Relaxed structures from a DFT study of these cases:
- N in place of one Ir atom in the top plane of the Ir(100) surface
- N in place of one Ir atom 3.8 Å below the Ir(100) surface

They can include metastable forms, forms that only their symmetry keeps from distorting, and reference structures, such as a clean host or a free molecule. Many lattices were held, and may come from another functional. Learned potentials proposed many of the starting structures, and made any amorphous part.

A slab (47 Ir and 1 N atoms), relaxed in rev-vdW-DF2 with the first 16 atoms held:
48
Lattice="7.7231 0 0 0 7.7231 0 0 0 23.2" pbc="T T F"
Ir 1.931 0 5.5
Ir 5.792 0 5.5
Ir 0 1.931 5.5
Ir 3.862 1.931 5.5
Ir 1.931 3.862 5.5
Ir 5.792 3.862 5.5
Ir 0 5.792 5.5
Ir 3.862 5.792 5.5
Ir 0 0 7.431
Ir 3.862 0 7.431
Ir 1.931 1.931 7.431
Ir 5.792 1.931 7.431
Ir 0 3.862 7.431
Ir 3.862 3.862 7.431
Ir 1.931 5.792 7.431
Ir 5.792 5.792 7.431
Ir 5.792 0 9.345
Ir 5.792 3.863 9.35
Ir 3.873 1.935 9.36
Ir 7.712 1.935 9.36
Ir 1.931 3.863 9.361
Ir 3.867 5.789 9.352
Ir 7.718 5.789 9.352
Ir 1.931 7.718 9.359
Ir 1.931 1.934 11.297
Ir 5.792 1.923 11.289
Ir 0 3.861 11.3
Ir 3.861 3.861 11.3
Ir 1.931 5.784 11.286
Ir 5.792 5.802 11.299
Ir 0.001 7.722 11.291
Ir 3.86 7.722 11.291
Ir 1.931 0.025 13.144
Ir 1.931 3.834 13.238
Ir 5.792 3.841 13.21
Ir 3.864 5.797 13.195
Ir 7.721 5.796 13.195
Ir 5.792 0.013 13.257
Ir 0.027 1.937 13.257
Ir 3.835 1.937 13.257
Ir 5.793 1.932 15.046
Ir 3.901 3.904 15.034
Ir 7.683 3.904 15.034
Ir 5.792 5.818 15.049
Ir 0.093 0.033 15.108
Ir 3.769 0.033 15.108
Ir 1.931 5.694 15.144
N 1.931 7.545 15.84

A slab (47 Ir and 1 N atoms), relaxed in rev-vdW-DF2 with the first 16 atoms held:
48
Lattice="7.7231 0 0 0 7.7231 0 0 0 23.2" pbc="T T F"
Ir 1.931 0 5.5
Ir 5.792 0 5.5
Ir 0 1.931 5.5
Ir 3.862 1.931 5.5
Ir 1.931 3.862 5.5
Ir 5.792 3.862 5.5
Ir 0 5.792 5.5
Ir 3.862 5.792 5.5
Ir 0 0 7.431
Ir 3.862 0 7.431
Ir 1.931 1.931 7.431
Ir 5.792 1.931 7.431
Ir 0 3.862 7.431
Ir 3.862 3.862 7.431
Ir 1.931 5.792 7.431
Ir 5.792 5.792 7.431
Ir 5.792 0 9.344
Ir -0.001 1.931 9.345
Ir 3.861 1.93 9.345
Ir -0.001 5.793 9.345
Ir 3.862 5.793 9.345
Ir 1.93 0 9.356
Ir 1.931 3.862 9.368
Ir 5.792 3.862 9.356
Ir 0.003 0.001 11.276
Ir 3.859 0 11.276
Ir 5.792 1.935 11.276
Ir 1.93 1.956 11.297
Ir 0.025 3.862 11.297
Ir 3.836 3.862 11.297
Ir 1.93 5.768 11.297
Ir 5.792 5.79 11.276
Ir 1.931 0 13.212
Ir 5.793 0 13.239
Ir 0.001 1.933 13.182
Ir 3.86 1.932 13.182
Ir 5.792 3.863 13.213
Ir 0.002 5.792 13.181
Ir 3.859 5.791 13.182
Ir 0.007 0.001 15.037
Ir 3.854 0.001 15.036
Ir 1.93 1.94 15.035
Ir 5.792 1.939 15.036
Ir 0.008 3.863 15.036
Ir 3.851 3.862 15.034
Ir 1.931 5.784 15.035
Ir 5.792 5.786 15.036
N 1.929 3.863 15.681

A slab (47 Ir and 1 N atoms), relaxed in rev-vdW-DF2 with the first 16 atoms held:
48
Lattice="7.7231 0 0 0 7.7231 0 0 0 23.2" pbc="T T F"
Ir 1.931 0 5.5
Ir 5.792 0 5.5
Ir 0 1.931 5.5
Ir 3.862 1.931 5.5
Ir 1.931 3.862 5.5
Ir 5.792 3.862 5.5
Ir 0 5.792 5.5
Ir 3.862 5.792 5.5
Ir 0 0 7.431
Ir 3.862 0 7.431
Ir 1.931 1.931 7.431
Ir 5.792 1.931 7.431
Ir 0 3.862 7.431
Ir 3.862 3.862 7.431
Ir 1.931 5.792 7.431
Ir 5.792 5.792 7.431
Ir 1.926 0.012 9.35
Ir 0.004 1.936 9.351
Ir 3.874 1.91 9.357
Ir 1.942 3.81 9.371
Ir 5.813 3.849 9.357
Ir 3.913 5.781 9.371
Ir 7.711 5.797 9.35
Ir 5.787 7.719 9.351
N 3.264 4.459 10.718
Ir 3.879 0.018 11.301
Ir 7.703 0.02 11.292
Ir 1.924 1.898 11.303
Ir 5.765 1.957 11.285
Ir 7.705 3.844 11.301
Ir 1.927 5.796 11.342
Ir 5.825 5.799 11.303
Ir 5.793 0.008 13.245
Ir 7.715 1.93 13.245
Ir 3.857 1.964 13.2
Ir 5.759 3.866 13.199
Ir 0.004 5.792 13.232
Ir 1.931 7.719 13.232
Ir 1.934 3.842 13.258
Ir 3.881 5.789 13.258
Ir 3.854 0.014 15.043
Ir 3.871 3.851 15.049
Ir 7.709 3.869 15.043
Ir 1.933 1.92 15.07
Ir 5.785 1.938 15.062
Ir 1.929 5.794 15.071
Ir 5.802 5.789 15.07
Ir 0.005 7.718 15.068

A slab (47 Ir and 1 N atoms), relaxed in rev-vdW-DF2 with the first 16 atoms held:
48
Lattice="7.7231 0 0 0 7.7231 0 0 0 23.2" pbc="T T F"
Ir 1.931 0 5.5
Ir 5.792 0 5.5
Ir 0 1.931 5.5
Ir 3.862 1.931 5.5
Ir 1.931 3.862 5.5
Ir 5.792 3.862 5.5
Ir 0 5.792 5.5
Ir 3.862 5.792 5.5
Ir 0 0 7.431
Ir 3.862 0 7.431
Ir 1.931 1.931 7.431
Ir 5.792 1.931 7.431
Ir 0 3.862 7.431
Ir 3.862 3.862 7.431
Ir 1.931 5.792 7.431
Ir 5.792 5.792 7.431
Ir 5.789 0.005 9.342
Ir 7.718 1.934 9.342
Ir 1.931 3.846 9.334
Ir 0.003 5.788 9.346
Ir 3.877 5.792 9.334
Ir 1.935 7.72 9.346
Ir 3.858 1.952 9.371
Ir 5.771 3.865 9.371
Ir 1.929 5.794 11.229
Ir 3.879 0.016 11.267
Ir 7.708 0.015 11.287
Ir 1.922 1.893 11.261
Ir 5.767 1.956 11.28
Ir 7.707 3.844 11.267
Ir 5.83 5.801 11.261
N 3.261 4.462 11.881
Ir 1.93 0.006 13.246
Ir 5.796 -0.001 13.227
Ir 0.001 1.927 13.227
Ir 3.877 1.915 13.224
Ir 1.931 3.802 13.209
Ir 5.808 3.846 13.223
Ir 3.921 5.792 13.209
Ir 7.717 5.793 13.246
Ir 3.883 3.841 15.046
Ir 3.875 0.001 15.067
Ir 1.923 1.941 15.055
Ir 5.799 1.924 15.065
Ir -0.001 3.848 15.067
Ir 1.945 5.778 15.06
Ir 5.782 5.8 15.054
Ir 0.005 7.717 15.059
